Relaxed point defects in CNS2F5 (P-1)

Each is one defect in a periodic cell, named by the atoms that it adds and removes. Nearby atoms may have rearranged, and its site needn't be the most stable one. Unless it was free, the lattice is the bulk crystal's, which may come from another functional.

One F vacancy (C8F39N8S16, charge -4, atomic moments summing to 0.8 μB), loosely relaxed in r2SCAN+rVV10:
71
Lattice="0.168 -6.2204 -7.6656 -0.0569 8.199 -7.6319 9.5173 -7.0473 0.0457" pbc="T T T"
C 5.458 -1.788 -13.535
S 2.071 0.613 -13.407
S 4.677 -3.017 -13.058
F 7.469 -5.278 -12.789
F 2.856 1.86 -12.794
F 0.795 1.026 -12.279
F 2.935 -0.371 -12.094
F 2.411 -3.804 -10.637
F 6.831 -3.92 -10.51
F 4.291 -5.014 -10.38
S 0.33 -1.407 -10.416
F 4.102 2.561 -10.438
F 8.921 -4.773 -10.32
F 1.96 3.297 -10.32
F 7.153 -6.037 -9.911
S 4.846 -1 -9.935
S 9.285 -0.967 -9.883
F 2.459 1.162 -9.947
C 9.065 -9.345 -9.397
S 3.055 -4.629 -9.43
C 4.259 -2.296 -9.361
S 7.674 -4.636 -9.337
C 8.68 -2.235 -9.268
S 2.949 2.532 -9.319
N 3.851 -3.305 -8.801
N 8.409 -10.102 -8.66
N 8.176 -3.2 -8.704
N 3.45 3.964 -8.618
F 1.785 -4.318 -8.54
F 6.393 -4.612 -8.409
F 3.922 1.721 -8.367
F 3.665 -5.52 -8.287
F 1.793 2.389 -8.254
F 8.471 -5.45 -8.225
F 3.057 -0.474 -7.179
N 0.918 4.739 -7.173
F 6.129 -6.841 -6.974
F 1.468 -6.511 -6.912
N 5.919 -2.075 -6.864
F 5.915 0.656 -6.905
F 3.543 -7.79 -6.827
F 8.003 -0.413 -6.796
N 1.211 -2.132 -6.718
F 8.089 -7.868 -6.631
N 6.153 -9.083 -6.427
C 0.512 3.999 -6.35
C 5.394 -2.906 -6.172
C 0.588 -2.944 -6.089
S 1.845 -0.399 -5.991
S 6.76 -7.674 -5.787
S 6.691 -0.364 -5.81
S 9.298 -11.116 -5.292
S 4.69 -4.056 -5.342
F 2.627 0.942 -5.32
F 7.385 -6.328 -5.216
S 9.463 -4.109 -5.213
F 2.802 -1.3 -5.074
F 5.478 -7.401 -4.887
F 7.502 -1.283 -4.656
F 5.362 -0.202 -4.715
F 7.429 -8.446 -4.554
F 0.736 -0.469 -4.614
F 6.844 -4.576 -2.837
F 8.857 -5.615 -2.607
S 4.569 -2.036 -2.272
F 2.132 0.299 -2.313
F 6.955 -6.697 -2.166
S 7.607 -5.326 -1.623
C 3.97 -3.276 -1.592
F 6.314 -5.149 -0.703
F 8.316 -6.174 -0.487

One interstitial C atom (C9F40N8S16, charge +2), loosely relaxed in r2SCAN+rVV10:
73
Lattice="0.168 -6.2204 -7.6656 -0.0569 8.199 -7.6319 9.5173 -7.0473 0.0457" pbc="T T T"
F 1.147 1.233 -14.747
C 5.246 -1.791 -13.646
S 1.94 0.418 -13.644
S 4.487 -3.03 -13.078
F 2.577 1.806 -13.146
F 0.756 0.658 -12.602
F 2.789 -0.31 -12.481
F 7.656 -5.633 -12.351
S 4.536 -1.452 -10.599
F 4.159 2.494 -10.596
F 2.05 3.281 -10.511
F 4.187 -4.956 -10.286
F 2.229 -3.934 -10.265
F 6.896 -3.708 -10.25
F 8.909 -4.754 -10.148
F 2.477 1.144 -10.055
S 0.184 -0.986 -9.905
S 9.458 -0.956 -9.85
F 7.025 -5.838 -9.647
C 4.185 -2.339 -9.46
S 3.007 2.535 -9.473
C 9.134 -9.365 -9.331
S 3.003 -4.855 -9.251
C 8.864 -2.184 -9.151
S 7.729 -4.51 -9.114
N 8.745 -10.386 -8.778
N 3.545 3.985 -8.83
N 3.844 -3.261 -8.591
N 8.392 -3.111 -8.495
F 3.95 1.717 -8.49
F 1.84 2.496 -8.409
F 3.861 -5.641 -8.198
F 1.889 -4.609 -8.176
F 6.467 -4.329 -8.117
F 8.459 -5.377 -8.023
C 4.277 -3.108 -7.335
F 3.234 -7.926 -6.997
F 6.041 -6.787 -6.978
F 7.891 -8.052 -6.864
N 5.734 -1.154 -6.85
F 2.973 -0.425 -6.935
F 0.857 0.313 -6.847
C 5.084 -2.186 -6.69
N 1.301 -1.966 -6.564
F 7.924 -0.524 -6.576
N 1.156 5.204 -6.554
N 5.832 -9.028 -6.51
F 6.311 1.027 -6.509
C 0.731 -2.893 -5.982
S 6.699 -7.721 -5.889
S 1.78 -0.509 -5.875
C 0.6 4.311 -5.921
S 4.41 -3.7 -5.806
S 6.645 -0.274 -5.688
S 9.572 -11.184 -5.344
F 7.504 -6.479 -5.336
S 9.407 -3.934 -5.226
F 2.309 0.862 -5.25
F 5.507 -7.369 -4.88
F 7.363 -8.627 -4.754
F 6.978 -1.578 -4.828
F 2.763 -1.268 -4.84
F 0.633 -0.514 -4.765
F 5.338 -0.045 -4.801
F 7.107 -4.646 -2.935
F 8.976 -5.888 -2.686
F 6.966 -6.764 -2.265
S 4.987 -2.109 -2.331
F 2.166 0.086 -2.111
C 4.207 -3.313 -1.757
S 7.752 -5.483 -1.73
F 6.498 -5.144 -0.816
F 8.363 -6.387 -0.583

One interstitial C atom (C9F40N8S16, charge -2), loosely relaxed in r2SCAN+rVV10:
73
Lattice="0.168 -6.2204 -7.6656 -0.0569 8.199 -7.6319 9.5173 -7.0473 0.0457" pbc="T T T"
F 1.145 0.992 -14.621
C 5.499 -1.811 -13.581
S 2.017 0.405 -13.425
S 5.072 -3.152 -12.971
F 2.341 1.905 -12.981
F 7.421 -5.468 -12.894
F 0.742 0.457 -12.469
F 2.921 -0.09 -12.195
F 6.823 -3.828 -10.769
F 8.908 -5.199 -10.489
F 2.163 -3.728 -10.538
F 4.14 -4.814 -10.413
F 4.177 2.348 -10.363
F 2.172 3.398 -10.389
F 6.842 -5.943 -9.871
F 2.308 1.232 -9.878
S 9.437 -8.068 -9.78
S 5.14 -1.135 -9.841
S 7.656 -4.633 -9.407
S 2.941 -4.549 -9.392
C 4.298 -2.305 -9.312
C 9.414 -1.767 -9.336
S 2.979 2.556 -9.299
C 8.939 -9.405 -9.227
N 3.617 -3.162 -8.769
N 8.535 -10.418 -8.654
N 3.707 3.929 -8.643
F 1.698 -4.375 -8.422
F 6.267 -4.315 -8.382
N 9.25 -2.409 -8.377
F 3.664 -5.439 -8.298
F 3.776 1.65 -8.264
F 1.784 2.686 -8.28
F 6.394 2.752 -8.314
F 8.325 -5.621 -8.167
F 1.346 0.257 -7.291
F 6.037 -6.756 -7.099
F 5.963 0.277 -6.971
F 3.296 -0.805 -6.885
F 7.921 -7.959 -6.797
F 3.355 -7.739 -6.725
F 7.931 -0.765 -6.672
N 5.842 -8.972 -6.54
N 5.999 -1.981 -6.463
N 1.254 -1.923 -6.54
N 1.595 5.056 -6.235
S 1.961 -0.511 -6.036
S 6.637 -7.625 -5.937
C 5.304 -2.839 -5.939
S 6.625 -0.579 -5.802
C 0.792 4.229 -5.821
S 9.231 -11.097 -5.553
C 0.81 -2.71 -5.608
F 2.648 0.912 -5.632
F 7.39 -6.32 -5.394
S 4.426 -3.983 -5.409
S 9.382 -3.974 -5.392
F 0.697 -0.012 -5.122
F 5.401 -7.219 -4.993
F 5.337 -0.308 -4.885
F 7.266 -8.427 -4.698
F 2.691 -1.093 -4.702
F 7.307 -1.378 -4.591
C 0.722 -3.06 -4.29
S 9.529 -9.022 -3.081
F 8.858 -5.709 -2.758
F 6.85 -4.662 -2.769
F 6.993 -6.83 -2.326
F 2.076 0.349 -2.288
S 4.656 -1.956 -2.22
S 7.678 -5.529 -1.69
C 4.135 -3.267 -1.607
F 8.443 -6.491 -0.686

One interstitial C atom (C9F40N8S16, charge +1, atomic moments summing to 0.8 μB), loosely relaxed in r2SCAN+rVV10:
73
Lattice="0.168 -6.2204 -7.6656 -0.0569 8.199 -7.6319 9.5173 -7.0473 0.0457" pbc="T T T"
F 1.244 1.226 -14.714
F 3.221 0.159 -14.58
C 5.371 -1.861 -13.599
S 1.99 0.38 -13.608
F 2.691 1.736 -13.111
S 4.619 -3.071 -13.014
F 0.817 0.683 -12.565
F 2.782 -0.39 -12.438
F 7.731 -5.494 -12.321
F 2.16 -4.1 -10.618
F 4.191 -5.17 -10.459
F 4.085 2.473 -10.519
F 2.071 3.495 -10.542
F 6.904 -3.743 -10.269
F 8.943 -4.733 -10.153
S 4.472 -0.905 -10.231
F 2.233 1.335 -10.04
S 0.161 -1.036 -9.916
S 9.378 -0.934 -9.837
F 7.088 -5.877 -9.685
S 2.898 -4.996 -9.481
S 2.897 2.667 -9.449
C 9.054 -9.391 -9.348
C 4.16 -1.968 -9.209
S 7.734 -4.53 -9.135
C 8.81 -2.178 -9.143
N 8.602 -10.387 -8.798
N 3.575 4.041 -8.794
F 1.651 -4.749 -8.476
N 8.366 -3.122 -8.494
N 3.842 -2.907 -8.418
F 3.694 1.758 -8.417
F 1.687 2.77 -8.437
F 3.696 -5.782 -8.294
F 6.471 -4.4 -8.15
F 8.49 -5.386 -8.045
C 4.423 -3.025 -7.257
F 5.988 -6.896 -7.058
F 1.039 0.267 -6.986
F 7.958 -7.953 -6.805
F 3.104 -0.6 -6.83
N 6.012 -1.248 -6.743
N 1.294 -2.01 -6.573
N 6.004 -9.147 -6.542
C 5.348 -2.28 -6.545
F 8.118 -0.408 -6.495
F 6.354 0.973 -6.491
N 1.116 5.205 -6.514
C 0.673 -2.916 -6.017
S 6.668 -7.75 -5.911
S 1.806 -0.568 -5.889
C 0.616 4.27 -5.9
S 4.521 -3.703 -5.716
S 6.812 -0.263 -5.62
S 9.437 -11.178 -5.414
F 7.315 -6.404 -5.347
F 2.362 0.794 -5.285
S 9.465 -4.02 -5.246
F 5.402 -7.466 -4.961
F 0.56 -0.449 -4.9
F 7.371 -8.533 -4.703
F 7.287 -1.484 -4.702
F 2.638 -1.341 -4.745
F 5.493 -0.116 -4.73
F 6.971 -4.671 -2.952
F 8.882 -5.854 -2.747
F 6.917 -6.805 -2.319
S 4.986 -2.065 -2.345
F 2.109 -0.09 -2.341
S 7.666 -5.504 -1.768
C 4.222 -3.259 -1.745
F 6.407 -5.236 -0.838
F 8.317 -6.408 -0.645

One interstitial C atom (C9F40N8S16, charge -1, atomic moments summing to 0.6 μB), loosely relaxed in r2SCAN+rVV10:
73
Lattice="0.168 -6.2204 -7.6656 -0.0569 8.199 -7.6319 9.5173 -7.0473 0.0457" pbc="T T T"
F 1.152 0.975 -14.637
C 5.499 -1.817 -13.587
S 2.016 0.366 -13.434
S 5.046 -3.15 -12.983
F 2.352 1.869 -12.988
F 7.39 -5.455 -12.912
S 9.233 -2.966 -12.843
F 0.734 0.441 -12.488
F 2.903 -0.136 -12.201
F 6.969 -3.649 -10.807
F 9.02 -5.088 -10.564
F 2.181 -3.734 -10.516
F 4.175 -4.794 -10.421
F 4.159 2.369 -10.381
F 2.16 3.422 -10.432
F 6.911 -5.842 -10.075
S 5.124 -1.11 -9.853
F 2.294 1.262 -9.907
S 9.415 -8.09 -9.819
S 7.715 -4.605 -9.462
S 2.985 -4.547 -9.386
C 4.309 -2.293 -9.312
C 9.333 -1.754 -9.261
S 2.964 2.579 -9.326
C 8.935 -9.411 -9.215
N 3.647 -3.16 -8.757
N 3.675 3.953 -8.679
N 8.549 -10.419 -8.616
F 6.313 -4.34 -8.481
F 1.743 -4.401 -8.403
N 9.104 -2.458 -8.362
F 8.322 -5.693 -8.294
F 3.725 -5.439 -8.305
F 3.744 1.678 -8.279
F 1.754 2.715 -8.325
F 6.396 2.761 -8.296
F 1.225 0.199 -7.277
F 6.052 -6.746 -7.038
F 3.207 -0.824 -6.953
F 5.929 0.296 -6.989
F 7.941 -7.955 -6.793
F 3.357 -7.789 -6.727
F 7.893 -0.753 -6.695
N 5.872 -8.982 -6.542
N 1.239 -2 -6.522
N 5.944 -1.958 -6.492
N 1.566 5.026 -6.26
S 1.929 -0.523 -6.056
C 5.333 -2.866 -5.951
S 6.66 -7.649 -5.909
S 6.586 -0.567 -5.826
C 0.76 4.209 -5.828
F 2.597 0.891 -5.683
C 0.725 -2.666 -5.565
S 4.554 -4.074 -5.402
S 9.338 -3.98 -5.377
F 7.42 -6.366 -5.334
F 0.693 -0.076 -5.093
F 5.439 -7.283 -4.939
F 5.302 -0.295 -4.908
F 2.699 -1.121 -4.76
F 7.32 -8.493 -4.698
F 7.267 -1.369 -4.62
C 0.412 -2.84 -4.251
S 0.147 -1.829 -2.917
F 6.881 -4.682 -2.754
F 8.885 -5.73 -2.707
F 7.016 -6.846 -2.279
F 2.132 0.339 -2.284
S 4.756 -1.954 -2.194
S 7.69 -5.534 -1.656
C 4.164 -3.255 -1.623
F 8.446 -6.488 -0.627

One interstitial N atom (C8F40N9S16, charge +1), loosely relaxed in r2SCAN+rVV10:
73
Lattice="0.168 -6.2204 -7.6656 -0.0569 8.199 -7.6319 9.5173 -7.0473 0.0457" pbc="T T T"
F 1.252 0.975 -14.705
F 3.305 0.093 -14.481
C 5.556 -1.837 -13.664
S 2.036 0.199 -13.553
S 4.915 -3.097 -13.062
F 2.58 1.626 -13.048
F 7.327 -5.396 -12.858
S 9.495 -3.827 -12.918
F 0.772 0.427 -12.563
F 2.83 -0.474 -12.348
F 2.261 3.495 -10.704
F 7.098 -3.64 -10.586
F 4.211 2.381 -10.452
F 4.17 -4.615 -10.363
F 2.114 -3.674 -10.397
F 8.968 -4.853 -10.196
F 2.274 1.357 -10.085
S 0.166 6.118 -10.027
F 6.954 -5.731 -9.847
S 4.942 -1 -9.849
S 9.514 -8.07 -9.75
S 2.959 2.678 -9.501
S 2.97 -4.482 -9.312
S 7.693 -4.421 -9.315
C 8.982 -2.145 -9.345
C 8.924 -9.385 -9.204
C 4.174 -2.179 -9.232
N 3.65 4.04 -8.843
N 8.46 -3.061 -8.722
N 8.483 -10.379 -8.641
N 3.573 -3.068 -8.631
F 1.667 2.893 -8.61
F 6.39 -4.075 -8.484
F 3.609 1.789 -8.365
F 6.319 2.795 -8.398
F 3.781 -5.357 -8.27
F 1.736 -4.428 -8.298
F 8.253 -5.272 -8.107
F 1.222 0.639 -7.129
F 5.979 -6.796 -6.976
F 5.942 0.361 -6.989
F 8 -7.773 -6.865
N 1.39 -1.708 -6.864
F 3.235 -0.297 -6.83
N 6.115 -9.079 -6.613
F 7.871 -0.72 -6.627
N 5.875 -1.891 -6.491
N 1.315 4.954 -6.45
N 0.879 -2.484 -6.079
S 1.917 -0.173 -5.964
S 6.726 -7.691 -5.908
C 0.462 -3.646 -5.884
C 5.328 -2.834 -5.931
C 0.522 4.195 -5.901
S 6.525 -0.52 -5.811
S 4.628 -4.086 -5.375
F 7.342 -6.364 -5.279
S 9.064 -3.9 -5.289
F 2.437 1.146 -5.311
F 0.578 -0.098 -5.11
F 5.499 -7.538 -4.897
F 5.22 -0.214 -4.934
F 7.532 -8.526 -4.788
F 2.598 -1.044 -4.811
F 7.16 -1.304 -4.57
F 6.95 -4.735 -2.839
F 8.939 -5.771 -2.609
F 7.046 -6.886 -2.275
S 4.874 -1.891 -2.259
F 2.19 0.394 -2.241
C 4.209 -3.182 -1.751
S 7.668 -5.555 -1.67
F 8.357 -6.43 -0.538

One interstitial N atom (C8F40N9S16, charge +3), loosely relaxed in r2SCAN+rVV10:
73
Lattice="0.168 -6.2204 -7.6656 -0.0569 8.199 -7.6319 9.5173 -7.0473 0.0457" pbc="T T T"
F 1.011 1.228 -14.449
C 5.379 -1.847 -13.576
S 1.919 0.443 -13.416
F 7.521 -5.207 -13.027
S 4.676 -3.019 -12.878
F 2.452 1.839 -12.863
F 2.832 -0.298 -12.341
F 0.738 0.519 -12.333
F 6.9 -3.759 -10.485
F 2.186 3.401 -10.478
F 8.912 -4.758 -10.347
F 4.09 -4.628 -10.286
F 4.136 2.293 -10.277
F 1.931 -3.99 -10.191
F 7.055 -5.908 -9.9
S 4.706 -1.101 -9.782
F 2.22 1.279 -9.791
S 0.267 6.008 -9.833
C 9.114 -9.329 -9.558
F 6.983 1.074 -9.622
S 7.675 -4.56 -9.346
S 2.928 2.625 -9.286
S 2.952 -4.703 -9.171
C 8.961 -2.239 -9.227
C 3.989 -2.288 -9.126
S 0.675 -1.103 -9.078
N 8.325 -3.131 -8.72
N 3.65 4.018 -8.705
N 3.375 -3.162 -8.505
F 6.44 -4.402 -8.383
F 1.677 2.877 -8.346
F 3.949 -5.42 -8.194
F 8.447 -5.399 -8.247
F 1.804 -4.817 -8.097
F 3.637 1.784 -8.147
N 1.143 -2.221 -7.92
F 6.141 -6.945 -7.173
F 8.026 -8.169 -6.985
F 5.903 0.611 -6.994
F 7.819 -0.552 -6.878
F 3.165 -0.479 -6.877
F 1.14 0.49 -6.94
F 3.169 -7.769 -6.817
N 5.985 -9.171 -6.604
N 1.236 -1.909 -6.644
N 5.807 -1.638 -6.508
N 1.221 5.192 -6.382
S 6.776 -7.817 -6.028
C 5.503 -2.691 -5.97
S 1.967 -0.328 -5.868
S 6.605 -0.286 -5.892
C 0.483 4.344 -5.916
C 0.877 -2.869 -5.836
F 7.588 -6.536 -5.547
S 5.023 -4.066 -5.45
S 9.087 -3.883 -5.442
F 2.549 0.956 -5.244
F 5.6 -7.416 -5.034
F 0.723 -0.31 -4.896
F 5.406 0.028 -4.88
F 7.493 -8.642 -4.842
S 0.438 -3.842 -4.793
F 2.721 -1.256 -4.834
F 7.34 -1.127 -4.748
F 6.752 -5.298 -3.271
F 8.797 -6.056 -2.883
S 4.912 -2.052 -2.358
F 2.343 0.119 -2.103
S 7.565 -5.668 -1.992
N 8.175 -3.972 -1.992
C 4.213 -3.263 -1.704
F 6.391 -5.165 -1.093
F 8.436 -5.901 -0.707

One interstitial N atom (C8F40N9S16, charge -1), loosely relaxed in r2SCAN+rVV10:
73
Lattice="0.168 -6.2204 -7.6656 -0.0569 8.199 -7.6319 9.5173 -7.0473 0.0457" pbc="T T T"
F 1.265 1.373 -14.609
F 3.239 0.331 -14.428
C 5.549 -1.821 -13.593
S 1.96 0.476 -13.503
S 4.988 -3.123 -13.003
F 7.461 -5.516 -12.916
F 2.605 1.794 -12.893
F 0.709 0.699 -12.529
F 2.7 -0.359 -12.347
F 2.272 -3.771 -10.746
F 4.249 -4.873 -10.614
F 6.992 -3.707 -10.554
F 2.215 3.437 -10.391
F 8.974 -4.768 -10.334
F 4.218 2.393 -10.089
F 7.073 -5.85 -9.953
S 0.17 -1.067 -9.958
S 4.879 -0.924 -9.985
S 0.136 6.098 -9.878
F 2.295 1.278 -9.843
S 3.043 -4.588 -9.595
C 4.232 -2.237 -9.511
S 7.718 -4.512 -9.371
C 9.072 -9.382 -9.296
C 8.934 -2.191 -9.275
S 2.9 2.607 -9.179
N 3.749 -3.225 -8.983
N 8.609 -10.341 -8.691
N 8.381 -3.126 -8.713
F 1.8 -4.406 -8.625
F 3.754 -5.494 -8.521
F 6.438 -4.342 -8.462
N 3.5 4.007 -8.382
F 1.544 2.727 -8.333
F 8.411 -5.391 -8.246
F 3.537 1.693 -8.037
F 1.126 0.233 -7.076
F 5.986 -6.786 -7.046
F 3.098 -0.839 -6.974
F 5.966 0.514 -6.995
F 7.973 -7.817 -6.855
F 7.907 -0.638 -6.892
N 5.88 -1.782 -6.813
N 6.036 -9.038 -6.556
N 1.151 -2.036 -6.617
N 1.132 5.321 -6.522
N 4.511 -3.741 -6.423
C 5.294 -2.762 -6.204
C 0.634 -2.966 -6.012
S 1.872 -0.658 -5.996
S 6.583 -0.566 -5.988
C 0.614 4.359 -5.971
S 6.696 -7.643 -5.923
F 7.346 -6.297 -5.367
S 9.452 -3.96 -5.389
F 2.556 0.671 -5.437
S 9.457 -11.241 -5.35
F 0.663 -0.388 -4.966
F 5.349 -0.316 -4.955
F 5.46 -7.382 -4.944
F 2.638 -1.472 -4.853
F 7.324 -1.464 -4.854
F 7.455 -8.422 -4.738
S 5.181 -3.664 -4.688
F 6.995 -4.733 -2.813
F 8.979 -5.782 -2.655
F 2.17 0.313 -2.503
S 4.587 -2.124 -2.287
F 7.091 -6.862 -2.198
S 7.756 -5.518 -1.646
C 4.013 -3.252 -1.416
F 6.5 -5.335 -0.695
F 8.486 -6.381 -0.541

One interstitial N atom (C8F40N9S16, charge +2, atomic moments summing to 0.7 μB), loosely relaxed in r2SCAN+rVV10:
73
Lattice="0.168 -6.2204 -7.6656 -0.0569 8.199 -7.6319 9.5173 -7.0473 0.0457" pbc="T T T"
F 3.114 0.429 -14.426
F 1.015 1.235 -14.422
C 5.388 -1.854 -13.598
S 1.921 0.436 -13.391
F 7.502 -5.262 -13.013
S 4.709 -3.05 -12.917
F 2.456 1.838 -12.842
F 2.839 -0.291 -12.307
F 0.739 0.526 -12.304
F 6.947 -3.704 -10.486
F 2.149 3.407 -10.482
F 4.145 -4.697 -10.37
F 8.95 -4.729 -10.34
F 4.125 2.342 -10.274
F 2.011 -3.967 -10.228
F 7.076 -5.858 -9.924
S 4.784 -1.107 -9.821
F 2.23 1.288 -9.79
S 0.263 6.052 -9.778
F 7.011 1.085 -9.647
C 9.061 -9.32 -9.513
S 7.707 -4.519 -9.342
S 2.907 2.654 -9.283
S 3.03 -4.716 -9.227
C 4.103 -2.328 -9.185
C 8.977 -2.212 -9.204
S 0.625 -1.093 -9.118
N 8.364 -3.123 -8.685
N 3.586 4.058 -8.701
N 3.531 -3.23 -8.57
F 6.458 -4.37 -8.39
F 4.005 -5.504 -8.277
F 1.645 2.87 -8.348
F 8.452 -5.394 -8.248
F 1.891 -4.803 -8.133
F 3.628 1.821 -8.143
N 1.203 -2.205 -7.958
F 6.132 -6.921 -7.158
F 8.019 -8.145 -6.967
F 5.904 0.559 -6.997
F 7.821 -0.603 -6.854
F 3.144 -0.483 -6.877
F 1.126 0.503 -6.932
N 1.204 -1.885 -6.659
N 5.973 -9.155 -6.617
N 5.808 -1.69 -6.508
N 1.222 5.198 -6.346
S 6.754 -7.813 -6.019
C 5.431 -2.716 -5.956
C 0.805 -2.844 -5.88
S 1.941 -0.341 -5.871
S 6.588 -0.347 -5.887
C 0.508 4.341 -5.853
F 7.561 -6.53 -5.518
S 4.873 -4.056 -5.434
S 9.139 -3.886 -5.342
F 2.535 0.935 -5.235
F 5.575 -7.415 -5.023
S 0.338 -3.895 -4.922
F 0.699 -0.31 -4.89
F 5.383 -0.018 -4.883
F 7.471 -8.638 -4.829
F 2.691 -1.273 -4.834
F 7.314 -1.18 -4.727
F 6.744 -5.269 -3.257
F 8.806 -6.001 -2.871
S 4.918 -2.04 -2.329
F 2.345 0.124 -2.16
S 7.561 -5.643 -1.979
N 8.112 -3.96 -1.93
C 4.189 -3.238 -1.692
F 6.364 -5.204 -1.073
F 8.429 -5.904 -0.692

One interstitial S atom (C8F40N8S17, charge +2), loosely relaxed in r2SCAN+rVV10:
73
Lattice="0.168 -6.2204 -7.6656 -0.0569 8.199 -7.6319 9.5173 -7.0473 0.0457" pbc="T T T"
F 1.139 1.59 -14.481
C 5.481 -1.806 -13.616
S 1.914 0.552 -13.578
F 7.468 -5.382 -13.046
S 5.026 -3.116 -12.954
F 2.625 1.712 -12.825
F 2.656 -0.527 -12.703
F 0.719 0.558 -12.548
S 9.227 -2.816 -12.239
F 2.32 -3.782 -10.579
S 8.778 -1.481 -10.593
F 8.905 -4.966 -10.395
F 7.046 -3.689 -10.358
F 4.192 2.398 -10.401
F 2.144 3.362 -10.446
F 4.276 -4.877 -10.333
S 0.34 -1.166 -9.963
S 4.963 -0.956 -9.994
F 6.906 -5.871 -9.944
F 2.371 1.213 -9.931
S 3.055 -4.528 -9.362
C 4.283 -2.204 -9.404
C 9.091 -9.421 -9.337
S 7.744 -4.693 -9.304
S 3.011 2.551 -9.341
C 9.132 -2.451 -9.129
N 8.496 -10.321 -8.763
N 3.76 -3.131 -8.795
N 3.618 3.96 -8.675
S 0.764 5.744 -8.655
N 8.689 -3.486 -8.567
F 1.788 -4.259 -8.431
F 8.409 -5.734 -8.327
F 6.582 -4.409 -8.278
F 3.804 1.673 -8.296
F 1.775 2.631 -8.333
F 3.739 -5.356 -8.198
F 5.921 -6.772 -7.174
F 7.863 -7.905 -6.983
F 3.123 -7.709 -7.018
F 1.088 0.28 -7.04
F 5.842 0.444 -7.008
F 2.903 -1.011 -6.913
F 7.801 -0.654 -6.949
N 0.929 5.422 -6.87
N 5.867 -9.005 -6.615
N 5.847 -1.828 -6.593
C 0.476 4.429 -6.22
S 6.607 -7.625 -6.046
C 5.335 -2.767 -5.99
N 0.915 -1.776 -5.964
S 6.569 -0.468 -5.945
S 1.935 -0.344 -5.882
F 2.805 0.939 -5.776
F 7.341 -6.299 -5.538
S 4.667 -4.007 -5.372
C 0.515 -2.742 -5.434
S -0.003 3.326 -5.307
F 5.412 -7.288 -5.042
F 5.389 -0.205 -4.899
F 7.365 -8.413 -4.847
F 7.359 -1.314 -4.831
F 0.895 0.224 -4.84
F 2.724 -1.032 -4.705
F 6.951 -4.75 -2.915
F 8.975 -5.717 -2.728
F 7.128 -6.892 -2.317
S 4.882 -2.07 -2.257
F 2.183 0.336 -2.178
S 7.716 -5.523 -1.746
C 4.217 -3.314 -1.647
F 6.448 -5.397 -0.815
F 8.472 -6.36 -0.626

One interstitial S atom (C8F40N8S17, charge -4), loosely relaxed in r2SCAN+rVV10:
73
Lattice="0.168 -6.2204 -7.6656 -0.0569 8.199 -7.6319 9.5173 -7.0473 0.0457" pbc="T T T"
S 2.093 0.456 -13.776
C 5.423 -1.869 -13.619
S 4.837 -3.15 -13.013
F 7.284 -5.312 -12.744
F 3.043 -0.512 -12.64
F 0.21 1.192 -11.542
S 1.427 2.565 -11.502
F 2.271 -3.68 -10.668
F 6.639 -3.728 -10.556
F 4.192 -4.848 -10.503
F 0.522 3.169 -10.314
F 4.369 1.845 -10.174
S 9.386 -0.823 -9.963
S 9.563 -8.028 -9.879
S 4.988 -1.012 -9.899
F 6.839 -6.028 -9.773
S 2.982 -4.547 -9.507
C 4.282 -2.269 -9.385
C 8.969 -9.326 -9.321
S 7.551 -4.56 -9.288
F 2.394 0.655 -9.291
C 8.64 -1.955 -9.157
S 3.03 2.243 -9.096
N 8.508 -10.317 -8.755
N 3.708 -3.208 -8.842
F 1.716 -4.314 -8.573
N 3.896 3.912 -8.591
N 8.089 -2.811 -8.522
F 3.638 -5.466 -8.414
F 6.242 -4.343 -8.393
F 3.95 1.594 -7.95
F 8.208 -5.346 -7.933
F 1.899 2.545 -7.872
F 1.388 -6.881 -7.405
F 3.3 -8.062 -7.185
F 7.825 -7.864 -7.02
F 6.038 0.41 -6.952
F 5.858 -6.806 -6.88
F 2.997 -0.962 -6.904
F 1.148 0.368 -6.867
N 1.101 5.179 -6.693
N 5.944 -9.098 -6.572
N 0.799 -1.872 -6.562
N 6.093 -1.839 -6.487
F 8.016 -0.534 -6.486
C 0.555 -3.004 -6.113
C 0.543 4.318 -6.064
S 6.686 -7.753 -5.93
C 5.562 -2.809 -5.947
S 1.783 -0.674 -5.865
F 3.204 -6.241 -5.78
S 9.601 -11.48 -5.742
S 6.621 -0.45 -5.741
F 7.426 -6.457 -5.352
S 4.852 -4.066 -5.432
S 9.31 -3.895 -5.291
F 2.668 0.541 -5.279
F 7.574 -8.634 -4.914
F 5.24 -0.255 -4.942
F 5.595 -7.563 -4.784
F 2.512 -1.631 -4.776
F 0.657 -0.293 -4.764
F 7.23 -1.225 -4.489
F 2.439 -4.192 -3.805
F 6.886 -4.662 -2.881
F 8.926 -5.63 -2.815
F 7.095 -6.808 -2.385
F 2.076 0.391 -2.429
S 4.807 -2.033 -2.327
S 7.713 -5.474 -1.773
C 4.284 -3.339 -1.611
F 6.483 -5.412 -0.78
F 8.498 -6.375 -0.732
